Relaxed structures: Imma MgB7(001) on F-43m ZnS(110)

2 cells of MgB7(001) on 6 of ZnS(110), with [010] along [001]; the film is strained by +3.1% and −4.3% in the plane and +0.4% along its normal. The learned potential PET-MAD placed the film on the substrate, for up to three pairs of terminations. DFT then relaxed up to 6 Å on each side of the interface, with the rest of the substrate held and the rest of the film rigid, and the same atoms of each slab alone.

The interface (224 B, 32 Mg, 60 S and 60 Zn atoms), relaxed in r2SCAN+rVV10:
376
Lattice="0 10.7409 0 -11.3925 0 0 0 0 48" pbc="T T F"
S -7.597 4.121 6.673
S -3.799 4.121 6.673
S -0.002 4.121 6.673
S -7.597 9.491 6.673
S -3.799 9.491 6.673
S -0.002 9.491 6.673
Zn -9.497 3.067 7.238
Zn -5.699 3.067 7.238
Zn -1.902 3.067 7.238
Zn -9.497 8.438 7.238
Zn -5.699 8.438 7.238
Zn -1.902 8.438 7.238
Zn -11.391 5.366 8.613
Zn -7.593 5.366 8.613
Zn -3.796 5.366 8.613
Zn -11.391 10.737 8.613
Zn -7.593 10.737 8.613
Zn -3.796 10.737 8.613
S -9.493 1.343 8.715
S -5.695 1.343 8.715
S -1.898 1.343 8.715
S -9.493 6.714 8.715
S -5.695 6.714 8.715
S -1.898 6.714 8.715
Zn -9.493 2.696 10.621
Zn -5.695 2.696 10.621
Zn -1.898 2.696 10.621
S -11.391 4.047 10.572
S -7.594 4.047 10.572
S -3.796 4.047 10.572
Zn -9.493 8.066 10.621
Zn -5.695 8.066 10.621
Zn -1.898 8.066 10.621
S -11.391 9.418 10.572
S -7.594 9.418 10.572
S -3.796 9.418 10.572
Zn -7.595 0 12.492
Zn -3.797 0 12.492
Zn 0 0 12.492
S -9.494 1.343 12.492
S -5.696 1.343 12.492
S -1.899 1.343 12.492
Zn -7.595 5.37 12.492
Zn -3.797 5.37 12.492
Zn 0 5.37 12.492
S -9.494 6.713 12.492
S -5.696 6.713 12.492
S -1.899 6.713 12.492
Zn -9.494 2.685 14.39
Zn -5.696 2.685 14.39
Zn -1.899 2.685 14.39
S -7.595 4.028 14.39
S -3.797 4.028 14.39
S 0 4.028 14.39
Zn -9.494 8.056 14.39
Zn -5.696 8.056 14.39
Zn -1.899 8.056 14.39
S -7.595 9.398 14.39
S -3.797 9.398 14.39
S 0 9.398 14.39
Zn -7.595 0 16.289
Zn -3.797 0 16.289
Zn 0 0 16.289
S -9.494 1.343 16.289
S -5.696 1.343 16.289
S -1.899 1.343 16.289
Zn -7.595 5.37 16.289
Zn -3.797 5.37 16.289
Zn 0 5.37 16.289
S -9.494 6.713 16.289
S -5.696 6.713 16.289
S -1.899 6.713 16.289
Zn -9.494 2.685 18.188
Zn -5.696 2.685 18.188
Zn -1.899 2.685 18.188
S -7.595 4.028 18.188
S -3.797 4.028 18.188
S 0 4.028 18.188
Zn -9.494 8.056 18.188
Zn -5.696 8.056 18.188
Zn -1.899 8.056 18.188
S -7.595 9.398 18.188
S -3.797 9.398 18.188
S 0 9.398 18.188
Zn -3.721 0.112 19.98
S -5.713 1.27 19.996
S -5.724 6.636 19.977
S -1.84 1.402 20.148
Zn -7.645 5.331 20.108
Zn -3.783 5.382 20.081
S -9.491 6.714 20.104
S -1.869 6.675 20.098
Zn -11.378 10.709 20.144
Zn -7.691 10.736 20.086
S -9.545 1.388 20.158
Zn -11.36 5.306 20.179
Zn -5.71 2.76 21.654
Zn -5.846 8.192 21.659
S -3.823 9.384 21.715
S -3.833 3.964 21.949
Zn -9.271 8.15 21.934
Zn -1.866 8.104 21.912
S -7.648 3.851 21.969
S -7.56 9.632 22.043
Zn -1.828 2.797 22.05
S -11.339 9.359 22.071
Zn -9.62 2.585 22.204
S -11.379 4.119 22.195
S -5.895 6.86 23.488
S -9.333 6.591 23.713
Zn -3.31 10.232 23.703
S -1.922 1.293 23.916
Zn -7.279 5.016 23.89
Zn -4.166 5.193 23.864
S -2.458 6.953 23.884
Zn -0.228 10.396 24.236
S -10.136 1.523 24.321
Zn -11.387 4.978 24.582
S -5.735 1.327 24.893
Mg -4.285 8.197 24.971
Mg -9.848 8.492 24.967
Zn -7.077 8.524 24.979
B -8.679 6.398 25.73
B -9.173 0.861 25.802
B -2.328 0.948 25.813
B -2.704 6.491 25.783
B -8.362 10.025 25.82
B -3.123 10.132 25.783
Mg -5.686 3.599 25.933
B -9.595 4.906 25.927
B -7.758 4.95 25.883
B -3.654 5.007 25.865
B -1.813 4.961 25.923
B -7.392 0.799 26.003
B -4.112 0.857 26.037
Mg -11.182 3.036 26.166
B -0.086 9.28 26.216
B -0.047 7.498 26.397
B -5.75 7.438 26.564
B -1.528 10.194 26.643
B -7.18 6.5 26.729
B -4.279 6.514 26.722
B -5.736 9.108 26.662
B -9.961 10.151 26.709
B -10.071 6.5 26.755
B -1.372 6.539 26.867
B -4.415 10.091 26.932
B -8.476 1.998 27.003
B -3.008 2.056 27.002
B -8.594 3.859 27.024
B -2.864 3.896 27.01
B -7.074 10.081 26.979
B -1.515 1.111 27.425
B -8.623 7.433 27.374
B -2.854 7.459 27.371
B -8.587 9.208 27.442
B -2.901 9.234 27.37
B -9.954 1.058 27.461
B -7.174 4.855 27.535
B -4.287 4.881 27.525
B -10.025 4.842 27.605
B -1.439 4.854 27.606
B -7.109 1.037 27.669
B -4.383 1.055 27.68
B -0.042 1.744 28.063
B -5.734 4.199 28.148
B -5.748 1.781 28.24
B -0.04 4.18 28.214
Mg -0.375 8.491 28.441
B -1.987 10.369 28.436
B -9.527 6.343 28.486
B -7.711 6.344 28.468
B -3.792 6.37 28.467
B -1.981 6.354 28.524
B -9.512 10.331 28.48
B -8.59 1.12 28.615
B -2.898 1.145 28.597
B -8.596 4.793 28.616
B -2.888 4.811 28.614
B -7.711 10.321 28.593
B -3.782 10.324 28.551
Mg -6.016 8.353 28.711
Mg -10.007 2.954 29.201
Mg -7.189 2.988 29.19
Mg -4.301 2.99 29.195
Mg -1.494 2.961 29.166
B -0.047 1.161 29.811
B -5.741 4.8 29.834
B -5.745 1.2 29.885
B -0.048 4.772 29.869
B -10.545 6.332 29.938
B -6.66 6.33 29.939
B -4.839 6.339 29.928
B -10.545 10.372 29.927
B -0.953 10.381 29.924
B -0.955 6.339 29.957
B -6.655 10.38 29.984
B -4.83 10.375 29.968
Mg -8.868 8.347 30.22
Mg -3.094 8.339 30.224
B -8.594 1.793 30.315
B -2.897 1.793 30.315
B -8.594 4.177 30.314
B -2.897 4.177 30.314
B -10.028 1.126 30.91
B -7.16 1.123 30.906
B -4.332 1.126 30.91
B -1.464 1.123 30.906
B -10.028 4.844 30.908
B -7.16 4.846 30.908
B -4.331 4.844 30.908
B -1.464 4.846 30.908
B -5.745 7.45 31.061
B -0.049 7.45 31.061
B -5.746 9.26 31.062
B -0.049 9.26 31.062
B -5.746 2.079 31.473
B -0.05 2.079 31.473
B -5.746 3.89 31.473
B -0.05 3.89 31.473
B -10.03 6.498 31.625
B -7.158 6.494 31.629
B -4.333 6.498 31.625
B -1.461 6.494 31.629
B -10.029 10.214 31.626
B -7.159 10.216 31.627
B -4.332 10.214 31.626
B -1.463 10.216 31.627
B -8.594 7.162 32.219
B -2.898 7.162 32.219
B -8.593 9.548 32.219
B -2.897 9.548 32.219
Mg -8.591 2.993 32.331
Mg -2.895 2.993 32.331
B -10.539 0.981 32.592
B -6.649 0.98 32.591
B -4.843 0.981 32.592
B -0.953 0.98 32.591
B -10.537 4.989 32.591
B -6.648 4.991 32.591
B -4.841 4.989 32.591
B -0.952 4.991 32.591
B -5.745 6.548 32.692
B -0.048 6.548 32.692
B -5.745 10.163 32.692
B -0.049 10.163 32.692
Mg -10.015 8.357 33.3
Mg -7.171 8.355 33.299
Mg -4.319 8.357 33.3
Mg -1.475 8.355 33.299
B -8.593 6.548 33.906
B -2.897 6.548 33.906
B -8.593 10.164 33.905
B -2.897 10.164 33.905
B -9.497 0.981 34.005
B -7.69 0.98 34.007
B -3.801 0.981 34.005
B -1.993 0.98 34.007
B -9.496 4.989 34.005
B -7.689 4.992 34.008
B -3.8 4.989 34.005
B -1.993 4.992 34.008
Mg -5.742 2.99 34.262
Mg -0.046 2.99 34.262
B -5.745 7.164 34.378
B -0.049 7.164 34.378
B -5.745 9.547 34.377
B -0.049 9.547 34.377
B -10.008 6.494 34.969
B -7.18 6.497 34.972
B -4.312 6.494 34.969
B -1.483 6.497 34.972
B -10.008 10.217 34.971
B -7.179 10.215 34.971
B -4.312 10.217 34.971
B -1.483 10.215 34.971
B -8.594 2.079 35.124
B -2.897 2.079 35.124
B -8.594 3.89 35.124
B -2.897 3.89 35.124
B -8.594 7.449 35.535
B -2.898 7.449 35.535
B -8.594 9.261 35.535
B -2.898 9.261 35.535
B -10.006 1.124 35.691
B -7.181 1.127 35.688
B -4.31 1.124 35.691
B -1.485 1.127 35.688
B -10.007 4.846 35.69
B -7.18 4.844 35.689
B -4.311 4.846 35.69
B -1.484 4.844 35.689
B -5.746 1.792 36.281
B -0.05 1.792 36.281
B -5.745 4.178 36.281
B -0.049 4.178 36.281
Mg -5.743 8.363 36.393
Mg -0.046 8.363 36.393
B -8.593 1.185 36.747
B -2.896 1.185 36.747
B -9.506 6.341 36.654
B -7.683 6.341 36.657
B -3.809 6.341 36.654
B -1.986 6.341 36.657
B -9.504 10.369 36.655
B -7.68 10.369 36.657
B -3.807 10.369 36.655
B -1.984 10.369 36.657
B -8.594 4.784 36.75
B -2.898 4.784 36.75
Mg -7.166 2.987 37.319
Mg -1.47 2.987 37.319
Mg -10.039 2.986 37.351
Mg -4.343 2.986 37.351
B -5.744 1.152 37.97
B -0.048 1.152 37.97
B -5.745 4.817 37.968
B -0.048 4.817 37.968
Mg -8.628 8.354 37.959
Mg -2.932 8.354 37.959
B -10.538 6.353 38.105
B -6.65 6.352 38.101
B -4.841 6.353 38.105
B -0.954 6.352 38.101
B -10.535 10.358 38.105
B -6.646 10.357 38.101
B -4.839 10.358 38.105
B -0.95 10.357 38.101
B -8.592 1.859 38.411
B -2.896 1.859 38.411
B -8.592 4.107 38.416
B -2.896 4.107 38.416
B -9.974 1.123 39.009
B -7.201 1.122 38.997
B -4.278 1.123 39.009
B -1.504 1.122 38.997
B -9.976 4.848 39.007
B -7.202 4.845 39.001
B -4.28 4.848 39.007
B -1.506 4.845 39.001
B -5.739 7.466 39.227
B -0.043 7.466 39.227
B -5.735 9.244 39.229
B -0.039 9.244 39.229
B -5.738 2.097 39.558
B -0.042 2.097 39.558
B -5.736 3.872 39.556
B -0.04 3.872 39.556
B -9.96 6.531 39.832
B -7.242 6.515 39.825
B -4.263 6.531 39.832
B -1.546 6.515 39.825
B -9.957 10.179 39.829
B -7.238 10.196 39.823
B -4.261 10.179 39.829
B -1.542 10.196 39.823
B -8.618 7.533 40.134
B -2.922 7.533 40.134
B -8.615 9.18 40.132
B -2.918 9.18 40.132
Mg -8.384 2.959 40.484
Mg -2.688 2.959 40.484
B -10.604 0.919 40.588
B -6.589 0.939 40.602
B -4.907 0.919 40.588
B -0.893 0.939 40.602
B -10.606 5.049 40.586
B -6.59 5.027 40.605
B -4.91 5.049 40.586
B -0.894 5.027 40.605
B -5.744 6.47 40.763
B -0.048 6.47 40.763
B -5.741 10.238 40.768
B -0.045 10.238 40.768
Mg -6.851 8.355 41.355
Mg -1.155 8.355 41.355

The strained slab of Imma MgB7(001) alone (224 B and 32 Mg atoms), relaxed in r2SCAN+rVV10:
256
Lattice="0 10.7409 0 -11.3925 0 0 0 0 30.24" pbc="T T F"
Mg -9.9 8.334 6.836
Mg -4.204 8.334 6.836
B -9.467 0.873 7.747
B -3.771 0.873 7.747
B -9.468 5.055 7.747
B -3.771 5.055 7.747
B -8.616 6.535 7.655
B -2.92 6.535 7.655
B -8.616 10.135 7.656
B -2.92 10.135 7.656
B -7.822 0.808 7.858
B -2.126 0.808 7.858
Mg -10.886 2.965 7.924
Mg -5.19 2.965 7.924
B -7.822 5.121 7.858
B -2.126 5.121 7.857
B -5.77 7.505 8.311
B -0.074 7.504 8.311
B -5.771 9.165 8.311
B -0.074 9.165 8.311
B -10.089 6.544 8.61
B -4.393 6.544 8.61
B -7.14 6.554 8.594
B -1.444 6.554 8.594
B -10.089 10.125 8.61
B -7.14 10.116 8.594
B -4.393 10.125 8.61
B -1.444 10.116 8.594
B -8.587 2.036 8.834
B -2.891 2.036 8.835
B -8.587 3.892 8.835
B -2.89 3.892 8.834
B -8.605 7.457 9.241
B -2.909 7.457 9.241
B -8.605 9.212 9.241
B -2.908 9.212 9.241
B -10.051 1.069 9.394
B -7.131 1.081 9.38
B -4.355 1.069 9.394
B -1.435 1.081 9.38
B -7.131 4.847 9.38
B -1.435 4.847 9.38
B -10.051 4.86 9.395
B -4.354 4.859 9.395
B -5.745 1.787 9.986
B -0.049 1.787 9.986
B -5.745 4.142 9.986
B -0.049 4.142 9.986
B -9.5 6.336 10.319
B -7.7 6.326 10.325
B -3.804 6.336 10.319
B -2.004 6.326 10.325
B -9.5 10.334 10.319
B -7.7 10.343 10.325
B -3.804 10.333 10.319
B -2.004 10.343 10.324
B -8.596 1.127 10.434
B -2.9 1.127 10.434
B -8.596 4.802 10.434
B -2.9 4.802 10.434
Mg -6.084 8.335 10.395
Mg -0.387 8.335 10.395
Mg -7.202 2.964 11.003
Mg -1.506 2.964 11.003
Mg -10.017 2.964 11.055
Mg -4.321 2.964 11.055
B -5.748 1.169 11.672
B -0.052 1.169 11.672
B -5.749 4.759 11.672
B -0.052 4.759 11.672
B -10.539 6.301 11.758
B -6.655 6.303 11.768
B -4.843 6.301 11.758
B -0.959 6.303 11.768
B -10.538 10.369 11.759
B -6.655 10.366 11.767
B -4.842 10.369 11.759
B -0.959 10.366 11.767
Mg -8.867 8.336 12.024
Mg -3.17 8.336 12.024
B -8.596 1.773 12.135
B -2.9 1.773 12.135
B -8.596 4.156 12.134
B -2.9 4.156 12.134
B -10.031 1.106 12.729
B -7.163 1.103 12.726
B -4.334 1.106 12.729
B -1.466 1.103 12.726
B -10.03 4.824 12.728
B -7.163 4.825 12.728
B -4.334 4.824 12.728
B -1.467 4.825 12.728
B -5.748 7.429 12.881
B -0.052 7.429 12.881
B -5.748 9.239 12.881
B -0.052 9.239 12.881
B -5.749 2.058 13.292
B -0.053 2.058 13.292
B -5.749 3.869 13.292
B -0.052 3.869 13.292
B -10.032 6.477 13.445
B -7.161 6.474 13.448
B -4.336 6.477 13.445
B -1.464 6.474 13.448
B -10.031 10.194 13.446
B -7.162 10.196 13.447
B -4.335 10.194 13.446
B -1.465 10.196 13.447
B -8.597 7.142 14.038
B -2.901 7.142 14.038
B -8.596 9.528 14.038
B -2.9 9.528 14.038
Mg -8.594 2.972 14.15
Mg -2.897 2.972 14.15
B -10.542 0.96 14.412
B -6.652 0.959 14.411
B -4.846 0.96 14.412
B -0.956 0.959 14.411
B -10.54 4.968 14.411
B -6.651 4.97 14.411
B -4.844 4.968 14.411
B -0.955 4.97 14.411
B -5.747 6.528 14.511
B -0.051 6.528 14.511
B -5.748 10.142 14.511
B -0.052 10.142 14.511
Mg -10.018 8.336 15.119
Mg -7.174 8.334 15.119
Mg -4.322 8.336 15.119
Mg -1.478 8.334 15.119
B -8.596 6.527 15.726
B -2.9 6.527 15.726
B -8.596 10.143 15.725
B -2.9 10.143 15.725
B -9.5 0.96 15.824
B -7.692 0.96 15.827
B -3.804 0.96 15.824
B -1.996 0.96 15.827
B -9.499 4.968 15.824
B -7.692 4.971 15.827
B -3.802 4.968 15.824
B -1.996 4.971 15.827
Mg -5.745 2.969 16.082
Mg -0.049 2.969 16.082
B -5.748 7.143 16.198
B -0.052 7.143 16.198
B -5.748 9.527 16.196
B -0.052 9.527 16.196
B -10.011 6.473 16.789
B -7.183 6.476 16.792
B -4.314 6.473 16.789
B -1.486 6.476 16.792
B -10.011 10.196 16.79
B -7.182 10.194 16.791
B -4.315 10.196 16.79
B -1.486 10.194 16.791
B -8.596 2.059 16.944
B -2.9 2.059 16.944
B -8.597 3.869 16.944
B -2.9 3.869 16.944
B -8.597 7.428 17.355
B -2.901 7.428 17.355
B -8.597 9.24 17.355
B -2.901 9.24 17.355
B -10.009 1.103 17.511
B -7.184 1.107 17.508
B -4.312 1.103 17.511
B -1.488 1.107 17.508
B -10.01 4.825 17.51
B -7.183 4.823 17.508
B -4.314 4.825 17.51
B -1.487 4.823 17.508
B -5.749 1.771 18.101
B -0.052 1.771 18.101
B -5.748 4.157 18.101
B -0.052 4.157 18.101
Mg -5.745 8.343 18.213
Mg -0.049 8.343 18.213
B -9.508 6.321 18.474
B -7.685 6.32 18.477
B -3.812 6.321 18.474
B -1.989 6.32 18.477
B -9.506 10.348 18.474
B -7.683 10.348 18.476
B -3.81 10.348 18.474
B -1.987 10.348 18.476
B -8.596 1.164 18.567
B -2.899 1.164 18.567
B -8.597 4.764 18.57
B -2.901 4.764 18.57
Mg -7.169 2.966 19.138
Mg -1.473 2.966 19.138
Mg -10.042 2.965 19.171
Mg -4.346 2.965 19.171
B -5.747 1.131 19.789
B -0.051 1.131 19.789
B -5.747 4.796 19.787
B -0.051 4.796 19.787
Mg -8.631 8.333 19.778
Mg -2.935 8.333 19.778
B -10.54 6.332 19.924
B -6.653 6.331 19.921
B -4.844 6.332 19.924
B -0.957 6.331 19.921
B -10.538 10.337 19.924
B -6.649 10.336 19.92
B -4.842 10.337 19.924
B -0.953 10.336 19.92
B -8.595 1.838 20.23
B -2.898 1.838 20.23
B -8.595 4.086 20.236
B -2.899 4.086 20.236
B -9.977 1.102 20.828
B -7.203 1.101 20.816
B -4.281 1.102 20.828
B -1.507 1.101 20.816
B -9.979 4.828 20.826
B -7.205 4.824 20.82
B -4.283 4.828 20.826
B -1.509 4.824 20.82
B -5.742 7.445 21.046
B -0.045 7.445 21.046
B -5.738 9.223 21.048
B -0.042 9.223 21.048
B -5.741 2.077 21.377
B -0.045 2.077 21.377
B -5.739 3.852 21.375
B -0.043 3.852 21.375
B -7.245 6.494 21.644
B -1.549 6.494 21.644
B -9.96 10.158 21.649
B -7.241 10.175 21.642
B -4.264 10.158 21.649
B -1.545 10.175 21.642
B -9.963 6.511 21.651
B -4.266 6.511 21.651
B -8.621 7.512 21.954
B -2.925 7.512 21.954
B -8.617 9.159 21.952
B -2.921 9.159 21.952
Mg -8.387 2.939 22.304
Mg -2.69 2.939 22.304
B -10.607 0.898 22.407
B -6.592 0.919 22.422
B -4.91 0.898 22.407
B -0.896 0.919 22.422
B -10.609 5.028 22.405
B -6.593 5.006 22.425
B -4.912 5.028 22.405
B -0.897 5.006 22.425
B -5.747 6.449 22.582
B -0.05 6.449 22.582
B -5.744 10.217 22.588
B -0.047 10.217 22.588
Mg -6.854 8.334 23.174
Mg -1.157 8.334 23.174
